Relaxed surfaces of TlCuCd5Mg17S24 (P1)

Miller indices refer to the conventional cell with roughly a = 9.9 Å, b = 9.9 Å, c = 12.7 Å, alpha = 75.0°, beta = 75.0°, gamma = 70.5°. A slab's termination, or an adsorbate's site, needn't be the most stable one. Unless it was free, the lattice is the bulk crystal's, which may come from another functional.

A (001) slab (5 Cd, 1 Cu, 17 Mg, 24 S and 1 Tl atoms), relaxed in r2SCAN with the first 16 atoms held:
48
Lattice="9.8758 0 0 3.3149 9.3031 0 0 0 24.6821" pbc="T T F"
S 4.143 1.136 11.29
Mg 9.88 3.508 11.336
Mg 3.285 5.835 11.337
S 10.719 5.8 11.324
Mg 6.629 1.171 11.357
S 7.434 3.478 11.429
S 4.137 8.124 11.421
Mg 6.577 8.113 11.357
S 7.403 0.093 13.409
S 10.633 2.332 13.397
S 4.145 4.724 13.393
Mg 6.635 4.67 13.411
S 7.339 7.016 13.405
Cd 9.884 6.992 13.406
Mg 13.164 9.271 13.406
Tl 3.338 2.271 13.47
S 7.417 3.487 7.139
S 4.139 8.136 7.132
S 4.067 1.236 7.262
S 10.659 5.892 7.261
Mg 6.389 1.423 7.656
Mg 9.707 3.768 7.652
Mg 3.105 6.075 7.651
Mg 6.427 8.413 7.654
Cd 3.344 9.254 9.25
Mg 3.287 2.345 9.265
S 10.719 2.371 9.335
Cd 6.633 4.608 9.262
S 4.078 4.658 9.339
S 7.442 7.029 9.339
Mg 9.896 6.969 9.298
S 10.669 9.301 9.336
S 7.492 3.454 15.333
S 4.144 8.055 15.328
S 10.738 5.779 15.44
Mg 6.612 1.183 15.533
Mg 6.579 8.127 15.532
S 4.135 1.143 15.554
Mg 9.945 3.471 15.589
Mg 3.303 5.751 15.584
Cu 3.061 2.662 16.869
Cd 9.711 0.326 17.077
Cd 6.341 4.919 17.081
Mg 9.731 7.2 17.109
S 7.317 0.031 17.518
S 0.955 2.415 17.515
S 3.997 4.564 17.515
S 7.419 7.077 17.52

A (011) slab (10 Cd, 2 Cu, 34 Mg, 48 S and 2 Tl atoms), relaxed in r2SCAN with the first 48 atoms held:
96
Lattice="9.8758 0 0 0.0198 13.9793 0 0 0 28.6613" pbc="T T F"
Tl 3.358 4.543 11.309
S 0.777 4.637 11.325
S 7.454 6.914 11.337
Mg 0.024 7.009 11.316
S 4.077 9.321 11.33
Cd 6.617 9.33 11.313
S 0.87 11.558 11.296
Mg 3.319 11.678 11.348
S 7.383 13.956 11.318
S 4.122 2.149 11.437
Mg 6.601 2.287 11.363
Cd 0.062 13.971 11.376
Cu 3.331 1.084 13.342
S 7.476 3.5 13.294
S 0.863 8.163 13.297
Mg 3.305 8.169 13.334
Mg 0.03 10.481 13.32
Mg 6.58 12.823 13.341
S 4.157 12.903 13.266
S 0.975 1.161 13.382
Mg 0.053 3.388 13.374
S 4.165 5.833 13.397
Mg 6.655 5.79 13.358
S 7.455 10.511 13.398
S 4.053 2.245 15.263
Mg 6.597 9.288 15.318
S 0.798 11.618 15.348
Cd 3.344 11.679 15.287
S 7.501 13.892 15.349
Mg 0.086 13.974 15.305
Cd 6.552 2.286 15.357
Mg 3.324 4.54 15.374
S 0.876 4.571 15.352
Cd 0.028 6.953 15.369
S 7.358 6.965 15.389
S 4.157 9.238 15.359
Mg 3.337 1.147 17.306
S 0.882 1.159 17.306
S 4.159 5.808 17.304
Mg 3.308 8.09 17.343
S 7.478 10.506 17.301
Mg 0.036 3.454 17.371
S 7.466 3.488 17.418
Mg 6.599 5.762 17.399
Mg 0.087 10.465 17.365
S 4.183 12.806 17.414
Mg 6.62 12.848 17.362
S 0.862 8.149 17.454
S 4.02 2.267 7.237
S 0.812 4.521 7.19
S 7.29 6.911 7.193
S 4.11 9.177 7.193
S 0.733 11.574 7.171
S 7.426 13.835 7.189
Mg 3.127 4.407 7.598
Mg 6.425 9.067 7.628
Mg 9.738 13.716 7.644
Cd 6.405 2.015 7.699
Cd 9.676 6.693 7.658
Cd 3.111 11.362 7.675
Mg 0.013 3.47 9.227
S 4.168 5.885 9.219
Mg 0.037 10.497 9.23
S 7.464 10.513 9.229
S 0.864 1.19 9.252
Mg 3.304 1.158 9.278
Mg 6.646 5.835 9.263
S 0.872 8.186 9.347
Mg 3.315 8.214 9.263
Mg 6.635 12.823 9.253
S 7.445 3.53 9.398
S 4.186 12.851 9.359
S 4.165 2.233 19.332
S 7.393 0.021 19.361
S 0.846 4.629 19.363
S 4.103 9.285 19.378
S 0.903 11.606 19.368
Mg 3.352 11.656 19.438
Cd 0.066 0.066 19.483
Mg 6.609 2.379 19.474
Cd 3.425 4.665 19.547
S 7.45 6.753 19.506
Mg 0.055 6.926 19.496
Tl 6.711 9.175 19.461
Cu 6.37 5.367 20.884
Mg 3.15 0.896 21.049
Mg 6.42 12.606 21.027
Mg 9.673 3.261 21.065
Mg 3.184 7.792 21.1
Mg 9.82 10.203 21.058
S 7.367 3.47 21.448
S 0.86 8.082 21.466
S 7.482 10.509 21.521
S 4.111 12.729 21.463
S 0.862 1.187 21.58
S 4.279 5.785 21.583

A (101) slab (10 Cd, 2 Cu, 34 Mg, 48 S and 2 Tl atoms), relaxed in r2SCAN with the first 48 atoms held:
96
Lattice="9.8761 0 0 -0.0131 13.9839 0 0 0 28.6511" pbc="T T F"
Cd 0.077 0.028 11.307
Mg 3.294 2.284 11.313
S 5.749 2.278 11.3
Cd 6.606 4.651 11.279
S 9.145 4.672 11.273
S 2.46 6.918 11.283
Mg 9.85 7.001 11.274
S 5.841 9.341 11.291
S 9.018 11.617 11.289
Mg 6.566 11.742 11.346
Tl 3.26 9.377 11.384
S 2.564 13.951 11.387
S 9.072 8.234 13.237
Mg 6.567 1.131 13.311
Mg 0.013 3.495 13.292
S 2.461 3.546 13.256
Mg 3.328 5.814 13.335
Mg 6.626 8.177 13.348
Mg 0.017 10.555 13.307
S 5.642 12.867 13.268
S 9.025 1.212 13.361
S 5.772 5.884 13.358
S 2.496 10.689 13.391
Cu 3.285 12.871 13.355
Mg 0.07 0.011 15.291
Cd 3.294 2.272 15.298
S 5.842 2.354 15.326
S 9.061 4.637 15.311
Mg 6.621 4.658 15.299
Cd 0.028 7.034 15.322
S 2.572 7.047 15.305
S 5.773 9.283 15.342
Mg 3.333 9.388 15.335
Cd 6.577 11.717 15.283
S 9.131 11.676 15.328
S 2.48 13.89 15.261
Mg 6.638 1.15 17.291
S 9.078 1.217 17.272
Mg 0.038 3.506 17.3
Mg 3.275 5.872 17.336
S 5.766 5.892 17.284
Mg 0.021 10.521 17.344
S 2.467 10.546 17.291
Mg 3.316 12.848 17.284
S 2.48 3.562 17.372
Mg 6.609 8.249 17.409
S 9.056 8.214 17.39
S 5.767 12.86 17.413
S 5.888 2.273 7.17
S 9.081 4.537 7.151
S 2.584 6.959 7.16
S 5.784 9.229 7.154
S 9.187 11.6 7.162
S 2.496 13.829 7.203
Mg 6.769 4.414 7.603
Cd 0.2 6.706 7.629
Mg 3.475 9.096 7.577
Mg 0.178 13.749 7.629
Cd 3.512 2.023 7.666
Cd 6.8 11.401 7.652
Mg 6.587 1.196 9.235
S 9.034 1.22 9.224
Mg 0.007 3.509 9.203
Mg 3.307 5.825 9.174
S 5.748 5.885 9.209
Mg 6.578 8.181 9.181
S 2.44 10.546 9.221
Mg 9.831 10.535 9.234
S 2.453 3.545 9.346
S 9.022 8.223 9.321
Mg 3.277 12.899 9.31
S 5.728 12.879 9.339
S 2.561 0.061 19.31
S 5.788 2.333 19.318
S 9.157 4.696 19.327
S 2.429 6.996 19.325
Cd 0.014 0.046 19.442
Mg 3.303 2.385 19.394
S 5.828 9.332 19.407
S 9.035 11.638 19.35
Tl 6.589 4.807 19.511
Mg 9.839 7.1 19.464
Cd 3.316 9.409 19.495
Mg 6.58 11.636 19.45
Cu 6.921 7.933 20.802
Mg 6.799 0.916 21.028
Mg 3.482 5.671 21.022
Mg 3.479 12.598 21.012
Mg 0.264 3.285 21.054
Mg 0.112 10.197 21.058
S 2.585 3.512 21.413
S 5.794 12.817 21.426
S 9.082 1.238 21.528
S 5.811 6.047 21.493
S 9.039 8.086 21.46
S 2.409 10.566 21.538
